Relaxed crystal structures

V3Co (Pm-3n), relaxed in PBEsol:
{"group": "Pm-3n", "cell": {"a": 4.59}, "sites": [["V", "6c", 0.25, 0, 0.5], ["Co", "2a", 0, 0, 0]]}

Th3Co (Cmcm), relaxed in PBEsol:
{"group": "Cmcm", "cell": {"a": 3.602, "b": 11.569, "c": 9.675}, "sites": [["Th", "4c", 0, 0.4065, 0.25], ["Th", "8f", 0, 0.1371, 0.0607], ["Co", "4c", 0, 0.7161, 0.25]]}

Zr3Co (Pnma), relaxed in PBEsol:
{"group": "Pnma", "cell": {"a": 6.09, "b": 8.997, "c": 5.646}, "sites": [["Zr", "4c", 0.038, 0.25, 0.8435], ["Zr", "8d", 0.19, 0.0612, 0.3417], ["Co", "4c", 0.8889, 0.25, 0.4143]]}
